Relaxed structures from a DFT study of interstitial F in amorphous InGaZnO4 of low density (4.75 g/cm³)

They can include metastable forms and reference structures, such as a clean host or a free molecule. Learned potentials proposed many of the starting structures, and made any amorphous part.

A periodic cell (FGa24In24O96Zn24, charge -1), relaxed in r2SCAN:
169
Lattice="13.6523 0 0 0 13.6523 0 0 0 13.6523" pbc="T T T"
Zn 7.885 5.078 0.175
In 10.973 9.596 0.167
O 6.189 0.503 0.273
In 12.785 12.836 0.274
O 9.765 5.061 0.623
O 1.605 6.443 0.65
O 11.467 7.687 0.62
O 12.625 10.761 0.609
In 2.07 1.901 0.763
O 8.805 9.556 0.785
O 7.522 6.952 1.069
Zn 9.433 13.466 1.073
O 6.726 3.901 1.159
O 2.193 3.951 1.213
In 5.325 7.669 1.179
Ga 0.531 4.98 1.277
Ga 7.446 10.761 1.28
O 4.194 2.013 1.458
O 3.504 8.721 1.47
O 11.3 13.622 1.523
Zn 4.992 0.153 1.744
Ga 1.993 7.701 1.892
F 13.457 3.188 1.979
O 0.446 8.639 2.022
O 8.352 12.058 2.132
O 3.736 12.429 2.064
O 6.103 9.928 2.257
Ga 13.589 10.424 2.256
Ga 9.858 4.955 2.429
O 13.601 12.383 2.403
In 3.992 10.427 2.535
O 8.966 0.997 2.581
In 12.303 7.636 2.596
O 13.39 5.837 2.728
Zn 8.383 7.195 2.735
O 1.755 1.332 2.785
Zn 10.706 1.719 2.76
Ga 6.519 4.337 2.898
O 1.809 10.725 2.999
In 1.912 12.944 2.958
In 3.389 3.262 3.061
O 10.386 6.657 3.051
O 10.601 3.556 3.214
O 5.561 7.462 3.248
O 6.189 0.284 3.286
O 12.121 9.784 3.286
Zn 12.026 13.036 3.331
O 4.782 4.856 3.352
O 8.096 5.252 3.351
Ga 7.925 13.367 3.353
O 2.45 6.758 3.47
Zn 6.69 9.019 3.85
O 12.145 1.259 4
In 0.285 2.402 3.952
Ga 4.192 6.536 4.053
O 6.888 3.148 4.297
O 1.859 3.808 4.254
O 8.391 8.127 4.359
Ga 5.922 1.605 4.474
In 0.843 5.623 4.5
O 4.129 2.015 4.652
O 3.803 10.064 4.691
Ga 2.082 10.705 4.854
Zn 11.221 3.879 4.982
O 2.101 12.579 5.05
O 13.125 4.067 5.144
In 10.234 7.106 5.136
O 12.288 7.492 5.071
Zn 12.519 9.593 5.119
O 8.166 12.844 5.092
O 11.43 12.522 5.156
In 7.937 4.599 5.514
O 6.364 9.459 5.692
O 0.774 9.895 5.731
O 9.954 5.111 5.834
O 4.082 7.213 5.769
Ga 9.742 12.243 5.818
O 0.316 1.219 5.963
Ga 4.608 9.015 6.018
In 11.872 0.721 6.194
O 5.923 0.952 6.211
Zn 7.514 7.84 6.213
O 0.982 6.304 6.436
Ga 4.224 1.787 6.503
Ga 1.532 13.564 6.507
O 11.374 2.681 6.572
O 6.912 6.042 6.614
Zn 13.396 3.188 6.809
O 9.41 7.874 6.849
O 9.442 10.757 6.795
O 9.724 0.122 7.009
O 12.163 9.473 7.036
In 7.573 0.12 7.084
O 8.218 3.324 7.145
In 13.03 7.451 7.139
Zn 7.582 10.237 7.179
O 2.838 0.97 7.332
O 4.996 3.212 7.349
In 2.586 7.324 7.427
Zn 10.064 3.634 7.646
O 3.855 9.046 7.688
In 0.451 10.321 7.79
O 6.933 11.96 7.842
O 0.884 12.387 7.75
Ga 6.688 3.028 8.106
O 6.925 8.628 8.172
O 0.932 8.369 8.255
In 10.882 10.534 8.351
O 12.193 0.666 8.525
O 0.506 3.08 8.496
O 11.593 6.6 8.466
Ga 9.935 7.445 8.495
O 2.88 5.703 8.647
Zn 4.208 4.382 8.682
In 6.771 6.498 8.671
Zn 10.299 0.158 8.841
O 7.204 1.403 8.813
Zn 1.945 1.723 8.933
O 11.118 3.771 9.229
Zn 1.371 4.711 9.211
Zn 5.165 8.988 9.175
O 6.231 4.436 9.294
O 12.753 10.965 9.278
O 8.767 6.327 9.403
Zn 12.507 2.418 9.544
O 10.124 8.965 9.507
O 9.978 11.983 9.559
In 13.332 12.878 9.588
O 3.067 3.112 9.69
In 6.659 11.719 9.812
Ga 11.729 5.365 9.877
O 5.418 7.209 10.068
O 1.192 0.442 10.219
O 13.497 5.288 10.338
O 5.079 10.498 10.378
O 9.936 0.906 10.555
In 7.979 1.32 10.781
Ga 9.339 9.631 11.013
O 7.747 10.433 11.018
O 6.72 13.32 11.107
Zn 6.425 4.164 11.199
Ga 9.035 6.302 11.225
O 13.373 2.614 11.372
O 10.778 5.8 11.433
Ga 3.165 3.243 11.491
In 10.41 12.655 11.514
O 12.458 13.078 11.782
Ga 0.758 1.147 11.853
Ga 0.184 4.355 11.905
Zn 5.524 6.849 11.884
O 2.018 4.61 11.973
O 7.476 5.68 11.995
O 9.082 8.01 12.015
Zn 5.995 10.094 12.001
O 7.332 2.711 12.086
O 10.498 10.571 12.088
O 4.787 3.674 12.185
O 2.491 1.794 12.368
Ga 7.056 12.952 12.879
O 8.906 13.187 12.932
O 6.213 8.484 12.999
O 13.02 4.896 13.448
Zn 11.331 5.921 13.379
Zn 3.005 5.396 13.506
O 4.687 6.254 13.468
Ga 7.992 8.214 13.467
O 6.462 11.336 13.481
O 0.661 0.525 13.601
In 5.777 2.493 13.612

A periodic cell (FGa24In24O96Zn24, charge -1), relaxed in HSE06:
169
Lattice="13.6523 0 0 0 13.6523 0 0 0 13.6523" pbc="T T T"
In 10.976 9.6 0.145
Zn 7.89 5.083 0.182
O 6.16 0.505 0.259
In 12.788 12.839 0.271
O 9.769 5.063 0.636
O 11.464 7.703 0.611
O 12.603 10.771 0.611
O 1.602 6.444 0.652
In 2.072 1.897 0.772
O 8.803 9.561 0.786
O 7.518 6.961 1.062
Zn 9.442 13.461 1.085
O 2.18 3.942 1.209
O 6.728 3.894 1.162
In 5.312 7.673 1.166
Ga 0.531 4.985 1.281
Ga 7.447 10.767 1.285
O 4.186 2.023 1.465
O 3.505 8.732 1.473
O 11.314 13.626 1.513
Zn 4.988 0.16 1.758
Ga 1.993 7.708 1.884
F 13.444 3.202 1.992
O 0.446 8.643 1.994
O 8.347 12.063 2.136
O 3.731 12.426 2.077
Ga 13.585 10.419 2.246
O 6.101 9.957 2.269
Ga 9.869 4.958 2.439
O 13.605 12.369 2.401
In 3.989 10.429 2.539
O 8.989 0.983 2.602
In 12.305 7.644 2.576
Zn 10.724 1.732 2.747
O 13.403 5.859 2.732
Zn 8.391 7.184 2.729
O 1.738 1.311 2.775
Ga 6.529 4.337 2.9
O 1.808 10.721 3.003
In 1.907 12.932 2.956
In 3.401 3.274 3.053
O 10.398 6.661 3.05
O 10.614 3.563 3.217
O 5.551 7.471 3.221
O 6.209 0.31 3.283
O 4.792 4.858 3.345
O 8.105 5.246 3.347
O 12.141 9.76 3.288
Zn 12.034 13.044 3.327
Ga 7.934 13.366 3.364
O 2.454 6.751 3.451
In 0.294 2.395 3.943
Zn 6.684 9.023 3.851
O 12.161 1.261 3.997
Ga 4.193 6.542 4.036
O 1.863 3.8 4.227
O 6.892 3.165 4.309
O 8.383 8.118 4.353
Ga 5.932 1.619 4.477
In 0.857 5.609 4.491
O 4.144 2.035 4.65
O 3.803 10.071 4.69
Ga 2.085 10.71 4.852
Zn 11.244 3.887 4.984
O 2.097 12.58 5.043
O 13.152 4.049 5.144
In 10.224 7.11 5.13
O 12.261 7.5 5.103
Zn 12.545 9.572 5.126
O 8.164 12.836 5.101
O 11.409 12.55 5.165
In 7.945 4.605 5.522
O 4.074 7.217 5.747
O 6.357 9.451 5.696
O 0.786 9.912 5.744
O 9.953 5.115 5.805
Ga 9.734 12.252 5.843
O 0.313 1.2 5.968
Ga 4.602 9.013 6.012
In 11.872 0.723 6.181
O 5.926 0.947 6.202
Zn 7.508 7.836 6.214
O 0.975 6.338 6.398
Ga 4.23 1.78 6.497
Ga 1.536 13.551 6.51
O 11.382 2.67 6.568
O 6.917 6.034 6.62
Zn 13.414 3.147 6.805
O 9.407 7.862 6.845
O 9.451 10.773 6.831
O 9.693 0.129 7.024
In 7.554 0.107 7.091
In 13.026 7.456 7.143
O 12.179 9.481 7.054
O 8.219 3.346 7.156
Zn 7.581 10.242 7.197
O 2.842 0.965 7.322
O 4.998 3.197 7.351
In 2.579 7.314 7.41
Zn 10.071 3.61 7.65
O 3.843 9.024 7.676
In 0.466 10.313 7.801
O 0.907 12.374 7.758
O 6.92 11.964 7.866
Ga 6.688 3.034 8.104
O 0.936 8.361 8.243
O 6.911 8.62 8.166
In 10.908 10.528 8.37
O 12.202 0.654 8.53
O 0.519 3.072 8.501
O 11.594 6.614 8.475
Ga 9.935 7.455 8.492
O 2.868 5.685 8.607
Zn 4.204 4.369 8.681
In 6.775 6.5 8.668
Zn 10.312 0.145 8.845
O 7.197 1.407 8.804
Zn 1.963 1.712 8.942
O 11.13 3.778 9.229
Zn 1.371 4.706 9.228
Zn 5.144 8.972 9.175
O 6.23 4.437 9.291
O 12.785 10.963 9.283
O 8.76 6.346 9.403
O 10.113 8.973 9.506
Zn 12.521 2.421 9.55
O 10.037 11.977 9.573
In 13.342 12.872 9.584
O 3.082 3.1 9.706
In 6.59 11.727 9.82
Ga 11.726 5.374 9.88
O 5.417 7.193 10.057
O 1.188 0.431 10.231
O 13.489 5.277 10.348
O 5.048 10.487 10.386
O 9.903 0.891 10.554
In 7.96 1.31 10.764
Ga 9.313 9.645 11.002
O 7.72 10.438 10.976
O 6.711 13.316 11.108
Zn 6.429 4.152 11.198
Ga 9.025 6.316 11.221
O 13.383 2.607 11.387
O 10.765 5.812 11.426
Ga 3.173 3.23 11.503
In 10.404 12.662 11.522
O 12.44 13.067 11.801
Ga 0.769 1.142 11.863
Ga 0.184 4.348 11.913
Zn 5.534 6.866 11.882
O 2.019 4.599 11.96
O 7.479 5.672 11.993
O 9.052 8.023 12.004
Zn 5.989 10.108 12.01
O 7.322 2.687 12.073
O 10.461 10.574 12.092
O 4.792 3.661 12.196
O 2.492 1.792 12.384
Ga 7.056 12.965 12.882
O 8.902 13.187 12.941
O 6.21 8.494 13.006
O 13.025 4.898 13.45
Zn 11.33 5.921 13.373
Zn 2.99 5.409 13.486
O 4.669 6.277 13.458
Ga 7.988 8.226 13.472
O 6.479 11.344 13.479
O 0.668 0.518 13.604
In 5.783 2.492 13.616
